Relaxed crystal structures

HfFe6Ge6 (Immm), relaxed in r2SCAN:
{"group": "Immm", "cell": {"a": 5.071, "b": 8.08, "c": 8.775}, "sites": [["Hf", "2a", 0, 0, 0], ["Fe", "4h", 0, 0.2456, 0.5], ["Fe", "8k", 0.25, 0.25, 0.25], ["Ge", "4g", 0, 0.3411, 0], ["Ge", "4i", 0, 0, 0.3299], ["Ge", "4j", 0.5, 0, 0.1614]]}

MgFe6Sn6 (Immm), relaxed in r2SCAN:
{"group": "Immm", "cell": {"a": 5.387, "b": 8.922, "c": 9.332}, "sites": [["Mg", "2a", 0, 0, 0], ["Fe", "4h", 0, 0.2498, 0.5], ["Fe", "8k", 0.25, 0.25, 0.25], ["Sn", "4g", 0, 0.3307, 0], ["Sn", "4i", 0, 0, 0.332], ["Sn", "4j", 0.5, 0, 0.1646]]}

HfFe6Si6 (Immm), relaxed in r2SCAN:
{"group": "Immm", "cell": {"a": 4.899, "b": 7.822, "c": 8.451}, "sites": [["Hf", "2a", 0, 0, 0], ["Fe", "4h", 0, 0.2484, 0.5], ["Fe", "8k", 0.25, 0.25, 0.25], ["Si", "4g", 0, 0.3472, 0], ["Si", "4i", 0, 0, 0.3363], ["Si", "4j", 0.5, 0, 0.168]]}

HfFe6Si4P2 (Immm), relaxed in r2SCAN:
{"group": "Immm", "cell": {"a": 4.76, "b": 7.495, "c": 8.875}, "sites": [["Hf", "2a", 0, 0, 0], ["Fe", "4h", 0, 0.2657, 0.5], ["Fe", "8k", 0.25, 0.25, 0.25], ["Si", "4g", 0, 0.345, 0], ["Si", "4i", 0, 0, 0.3519], ["P", "4j", 0.5, 0, 0.168]]}

VFe6Si6 (Immm), relaxed in r2SCAN:
{"group": "Immm", "cell": {"a": 4.839, "b": 7.768, "c": 8.397}, "sites": [["V", "2a", 0, 0, 0], ["Fe", "4h", 0, 0.2478, 0.5], ["Fe", "8k", 0.25, 0.25, 0.25], ["Si", "4g", 0, 0.345, 0], ["Si", "4i", 0, 0, 0.3297], ["Si", "4j", 0.5, 0, 0.1632]]}

CaFe6Al6 (Immm), relaxed in r2SCAN:
{"group": "Immm", "cell": {"a": 4.977, "b": 8.593, "c": 8.639}, "sites": [["Ca", "2a", 0, 0, 0], ["Fe", "4h", 0, 0.2571, 0.5], ["Fe", "8k", 0.25, 0.25, 0.25], ["Al", "4g", 0, 0.3339, 0], ["Al", "4i", 0, 0, 0.3461], ["Al", "4j", 0.5, 0, 0.1931]]}

LiFe6Ge6 (Immm), relaxed in r2SCAN:
{"group": "Immm", "cell": {"a": 5.036, "b": 8.08, "c": 8.695}, "sites": [["Li", "2a", 0, 0, 0], ["Fe", "4h", 0, 0.2449, 0.5], ["Fe", "8k", 0.25, 0.25, 0.25], ["Ge", "4g", 0, 0.3409, 0], ["Ge", "4i", 0, 0, 0.3254], ["Ge", "4j", 0.5, 0, 0.1583]]}

NbFe6Ge6 (Immm), relaxed in r2SCAN:
{"group": "Immm", "cell": {"a": 5.038, "b": 8.057, "c": 8.741}, "sites": [["Nb", "2a", 0, 0, 0], ["Fe", "4h", 0, 0.2435, 0.5], ["Fe", "8k", 0.25, 0.25, 0.25], ["Ge", "4g", 0, 0.338, 0], ["Ge", "4i", 0, 0, 0.3248], ["Ge", "4j", 0.5, 0, 0.1579]]}

Li3Fe6Ge4 (Immm), relaxed in r2SCAN:
{"group": "Immm", "cell": {"a": 5.051, "b": 8.053, "c": 8.746}, "sites": [["Li", "2a", 0, 0, 0], ["Fe", "4h", 0, 0.2551, 0.5], ["Fe", "8k", 0.25, 0.25, 0.25], ["Li", "4g", 0, 0.3444, 0], ["Ge", "4i", 0, 0, 0.3387], ["Ge", "4j", 0.5, 0, 0.1732]]}

HfFe8Si4 (Immm), relaxed in r2SCAN:
{"group": "Immm", "cell": {"a": 4.913, "b": 7.852, "c": 8.386}, "sites": [["Hf", "2a", 0, 0, 0], ["Fe", "4h", 0, 0.2643, 0.5], ["Fe", "8k", 0.25, 0.25, 0.25], ["Fe", "4g", 0, 0.3446, 0], ["Si", "4i", 0, 0, 0.3478], ["Si", "4j", 0.5, 0, 0.1931]]}
